Relaxed structures: Li5IrO4

One point defect at a time was put into Li5IrO4: Li vacancy (site 2 of 3); H interstitial. The perfect cell has 30 atoms. Its lattice was held, and the atoms relaxed.

Li5IrO4 (C2/m), spin-polarized, relaxed in PBEsol (VASP):
{"group": "C2/m", "cell": {"a": 4.726, "b": 9.211, "c": 4.739, "beta": 104.88}, "sites": [["Ir", "2d", 0, 0.5, 0.5], ["Li", "2a", 0, 0, 0], ["Li", "4g", 0, 0.2885, 0], ["Li", "4h", 0, 0.1993, 0.5], ["O", "8j", 0.2422, 0.3519, 0.7472]]}

A neutral Li vacancy (site 2 of 3) in Li5IrO4 (C2/m), 30-atom cell, spin-polarized, relaxed in PBEsol (VASP) (doubtful):
29
Lattice="1.1583 -4.6053 4.5767 1.1583 4.6053 4.5767 -5.9309 0 4.596" pbc="T T T"
Ir -2.927 -0.018 2.316
O -2.043 -1.327 3.373
O -2.107 1.379 3.438
Li -1.308 -2.607 4.581
Li 1.139 -1.961 4.56
Li -1.219 0.017 4.606
Li -1.186 2.644 4.6
O -0.299 -1.365 5.747
O -5.028 1.379 5.741
O -0.275 1.361 5.747
O -5.092 -1.327 5.806
Li -4.162 -2.735 6.792
Li 0.556 -2.771 6.868
Li -1.824 -1.842 6.871
Ir -4.208 -0.018 6.863
Ir 0.556 -0.006 6.868
Li 0.556 2.722 6.868
Li -4.153 2.764 6.885
Li -1.815 1.87 6.964
O -3.342 -1.388 7.99
O 1.411 -1.365 7.989
O -3.36 1.288 7.954
O 1.387 1.361 7.99
Li -4.759 -4.588 9.149
Li -2.41 -2.643 9.166
Li -2.41 0.016 9.166
Li -4.669 1.998 9.175
O -1.477 -1.388 10.342
O -1.459 1.288 10.379

A neutral H interstitial in Li5IrO4 (C2/m), 30-atom cell, spin-polarized, relaxed in PBEsol (VASP):
31
Lattice="1.1583 -4.6053 4.5767 1.1583 4.6053 4.5767 -5.9309 0 4.596" pbc="T T T"
Li -0.01 0 0.017
Ir -2.806 0 2.176
O -2.122 -1.363 3.432
O -2.122 1.363 3.432
Li -1.22 -2.636 4.578
Li 1.156 -1.954 4.57
Li -1.217 0 4.586
Li 1.156 1.954 4.57
Li -1.22 2.636 4.578
O -5.017 -1.358 5.734
O -0.284 -1.362 5.737
O -5.017 1.358 5.734
O -0.284 1.362 5.737
Li -4.168 -2.756 6.852
Li 0.543 -2.779 6.866
Li -1.815 -1.849 6.865
Ir -4.174 0 6.874
Ir 0.564 0 6.859
Li -1.815 1.849 6.865
Li -4.168 2.756 6.852
Li 0.543 2.779 6.866
O -3.336 -1.364 8
O 1.412 -1.359 7.993
O -3.336 1.364 8
O 1.412 1.359 7.993
Li -2.402 -2.63 9.161
Li -2.404 0 9.186
Li -2.402 2.63 9.161
H 0.281 0 9.981
O -1.514 -1.405 10.297
O -1.514 1.405 10.297
